Relaxed surfaces of Ca5GeSi2 (I4/mcm)

Miller indices refer to the conventional cell with roughly a = 7.5 Å, c = 14.6 Å. A slab's termination, or an adsorbate's site, needn't be the most stable one. Unless it was free, the lattice is the bulk crystal's, which may come from another functional.

A (112) slab (30 Ca, 6 Ge and 12 Si atoms), relaxed in PBEsol:
48
Lattice="9.0663 0 0 0 10.7021 0 0 0 27.9789" pbc="T T F"
Ca 6.208 10.679 7.784
Ca 7.905 7.619 8.309
Ca 2.791 6.078 8.531
Ca 2.565 9.952 8.543
Si 5.004 8.147 8.609
Ca 7.084 2.956 9.43
Si 4.371 1.475 9.551
Ge 8.744 10.656 9.561
Si 4.308 3.846 9.753
Ge 9.024 5.367 9.844
Ca 1.547 2.655 9.931
Si 3.608 8.044 10.617
Ca 5.941 6.097 10.78
Ca 5.986 9.906 10.944
Ca 0.65 8.066 11.254
Ca 2.687 5.344 11.817
Ca 2.823 0.026 11.878
Ca 4.872 2.706 12.469
Ca 8.586 0.793 12.742
Ca 8.564 4.607 12.808
Si 1.885 2.669 13.001
Ca 3.961 8.004 13.668
Ge 5.704 0.023 13.989
Ge 5.704 5.384 13.989
Si 1.171 6.846 13.989
Si 1.171 9.274 13.989
Ca 7.446 8.004 14.311
Si 0.456 2.669 14.978
Ca 2.821 0.793 15.237
Ca 2.843 4.607 15.17
Ca 6.535 2.706 15.51
Ca 8.584 0.026 16.101
Ca 8.721 5.344 16.161
Ca 1.691 8.066 16.725
Ca 5.422 9.906 17.035
Ca 5.466 6.097 17.199
Si 7.799 8.044 17.362
Ca 0.794 2.655 18.048
Ge 2.384 5.367 18.135
Si 7.1 3.846 18.226
Si 7.037 1.475 18.428
Ge 2.664 10.656 18.418
Ca 4.324 2.956 18.549
Ca 8.617 6.078 19.448
Si 6.403 8.147 19.369
Ca 8.843 9.952 19.436
Ca 3.503 7.619 19.67
Ca 5.2 10.679 20.195

A (112) slab (30 Ca, 6 Ge and 12 Si atoms), relaxed in PBEsol with the first 16 atoms held:
48
Lattice="9.0663 0 0 0 10.7021 0 0 0 27.3817" pbc="T T F"
Ca 5.908 0 11.83
Ca 5.908 5.351 11.83
Ca 8.014 8.027 12.427
Ca 2.672 6.112 12.778
Ca 2.672 9.941 12.778
Si 5.043 8.027 13.013
Ca 7.116 2.676 13.656
Ge 8.862 0 13.989
Si 4.329 1.466 13.989
Si 4.329 3.885 13.989
Ge 8.862 5.351 13.989
Ca 1.542 2.676 14.323
Si 3.615 8.027 14.966
Ca 5.986 6.112 15.201
Ca 5.986 9.941 15.201
Ca 0.644 8.027 15.552
Ca 0.252 5.379 7.715
Ca 0.252 10.674 7.715
Ca 2.239 2.676 8.396
Ca 5.754 0.765 8.507
Ca 5.754 4.586 8.507
Si 8.263 2.676 8.563
Ge 2.88 5.358 9.635
Si 7.521 6.805 9.557
Si 7.521 9.248 9.557
Ge 2.88 10.696 9.635
Ca 1.224 8.027 9.775
Ca 4.73 8.027 9.901
Si 6.763 2.676 10.559
Ca 0.055 0.788 10.956
Ca 0.055 4.563 10.956
Ca 3.807 2.676 11.305
Ca 2.768 0.001 16.158
Ca 2.768 5.351 16.158
Ca 4.871 2.676 16.72
Ca 8.571 0.715 17.311
Ca 8.571 4.636 17.311
Si 1.884 2.676 17.357
Ca 4.042 8.027 18.022
Ge 5.649 0.061 18.211
Ge 5.649 5.29 18.211
Si 1.246 6.863 18.299
Si 1.246 9.191 18.299
Ca 7.574 8.027 18.763
Si 0.602 2.676 19.38
Ca 2.868 0.722 19.466
Ca 2.868 4.629 19.466
Ca 6.716 2.676 19.685

A (001) slab (20 Ca, 4 Ge and 8 Si atoms), relaxed in PBEsol:
32
Lattice="7.5676 0 0 0 7.5676 0 0 0 29.6576" pbc="T T F"
Ge 0 0 8.087
Ca 2.36 1.294 9.115
Ca 6.273 2.36 9.115
Ca 1.294 5.208 9.115
Ca 5.208 6.273 9.115
Ca 0 0 11.212
Si 4.601 0.888 11.163
Si 0.888 2.966 11.163
Si 6.68 4.601 11.163
Si 2.966 6.68 11.163
Ca 3.784 3.784 11.334
Ca 2.426 1.333 13.255
Ca 6.235 2.426 13.255
Ca 1.333 5.142 13.255
Ca 5.142 6.235 13.255
Ge 0 0 14.844
Ge 3.784 3.784 14.813
Ca 5.116 1.358 16.403
Ca 1.358 2.451 16.403
Ca 6.21 5.116 16.403
Ca 2.451 6.21 16.403
Ca 0 0 18.323
Ca 3.784 3.784 18.445
Si 2.896 0.818 18.494
Si 6.75 2.896 18.494
Si 0.818 4.672 18.494
Si 4.672 6.75 18.494
Ca 5.078 1.424 20.542
Ca 1.424 2.49 20.542
Ca 6.144 5.078 20.542
Ca 2.49 6.144 20.542
Ge 3.784 3.784 21.57

A (102) slab (40 Ca, 8 Ge and 16 Si atoms), relaxed in PBEsol:
64
Lattice="7.5676 0 0 0 21.0554 0 0 0 24.1006" pbc="T T F"
Ca 6.39 0.229 7.598
Ca 1.177 10.757 7.598
Si 6.634 3.286 7.662
Si 0.933 13.813 7.662
Ca 5.462 5.966 7.919
Ca 2.106 16.494 7.919
Ca 3.802 2.789 8.174
Ca 3.766 13.316 8.174
Ge 7.528 8.041 8.428
Ca 5.231 9.965 8.361
Ge 0.039 18.568 8.428
Ca 2.336 20.492 8.361
Si 0.905 2.111 8.631
Ca 1.176 5.167 8.639
Si 6.662 12.639 8.631
Ca 6.391 15.694 8.639
Si 4.619 0.593 10.014
Si 2.949 11.121 10.014
Ca 2.442 8.085 10.191
Ca 5.125 18.613 10.191
Ca 6.242 3.155 10.593
Ge 3.765 5.197 10.561
Ca 1.325 13.682 10.593
Ge 3.802 15.725 10.561
Ca 7.551 10.435 10.706
Ca 0.016 20.962 10.706
Ca 6.204 7.324 11.037
Ca 1.363 17.852 11.037
Ca 2.429 2.376 11.271
Si 4.628 9.898 11.289
Ca 5.139 12.904 11.271
Si 2.94 20.426 11.289
Ca 1.355 5.432 12.83
Si 0.844 8.438 12.812
Ca 6.212 15.959 12.83
Si 6.724 18.965 12.812
Ca 5.147 0.484 13.063
Ca 2.421 11.012 13.063
Ca 3.768 7.901 13.395
Ca 3.8 18.429 13.395
Ge 0.018 2.611 13.54
Ca 5.109 4.653 13.507
Ge 7.549 13.138 13.54
Ca 2.459 15.181 13.507
Ca 6.226 10.25 13.909
Ca 1.342 20.778 13.909
Si 6.733 7.215 14.087
Si 0.835 17.743 14.087
Ca 2.607 2.641 15.462
Si 2.879 5.697 15.469
Ca 4.96 13.169 15.462
Si 4.689 16.224 15.469
Ca 1.447 8.371 15.74
Ge 3.744 10.295 15.673
Ca 6.12 18.899 15.74
Ge 3.823 20.823 15.673
Ca 7.55 5.019 15.926
Ca 0.018 15.547 15.926
Ca 5.889 1.841 16.181
Ca 1.678 12.369 16.181
Si 4.717 4.522 16.439
Si 2.85 15.05 16.439
Ca 4.961 7.579 16.503
Ca 2.606 18.106 16.503

A (103) slab (30 Ca, 6 Ge and 12 Si atoms), relaxed in PBEsol with the first 19 atoms held:
48
Lattice="7.5676 0 0 -3.7838 13.5062 0 0 0 27.2887" pbc="T T F"
Ca 5.137 6.216 11.577
Ge 3.784 9.129 11.611
Ca -2.43 12.042 11.644
Si 0.855 1.505 12.172
Ca 1.354 11.137 12.227
Ca 3.784 0.786 12.636
Ca 2.43 3.941 13.044
Si 6.712 0.067 13.099
Ca 6.214 3.036 13.628
Ge 0 5.949 13.661
Ca -1.354 8.862 13.695
Si -0.855 11.831 14.223
Ca 2.43 7.957 14.278
Ca 3.784 11.112 14.686
Ca 1.354 0.76 15.095
Si 0.855 10.393 15.15
Ge 3.784 2.769 15.711
Ca 5.137 5.682 15.745
Ca 1.354 13.362 15.678
Ca 1.185 4.996 7.548
Ge 0.051 2.363 8.023
Ca 5.23 4.015 8.151
Si 0.908 7.92 8.267
Ca 3.739 7.293 8.701
Si -0.941 6.601 8.937
Ca 2.104 10.495 8.921
Ca 2.443 1.52 9.468
Ca -1.216 9.545 9.55
Ge 0.029 12.316 9.907
Si 2.956 4.717 10.005
Ca 6.172 0.78 10.084
Ca 0.003 3.947 10.57
Si 4.576 3.256 11.033
Ca 1.331 7.133 11.087
Ca 1.34 4.757 16.221
Si 4.627 8.658 16.327
Ca 0.011 7.892 16.657
Ca -1.429 11.153 17.13
Si 2.935 7.201 17.296
Ge 3.794 13.048 17.44
Ca 2.48 10.317 17.746
Ca 6.368 2.364 17.769
Ca 2.099 1.42 18.377
Si -0.91 5.367 18.358
Ca 3.766 4.575 18.625
Si 0.934 3.982 19.031
Ca 5.187 7.84 19.14
Ca 1.274 6.802 19.703
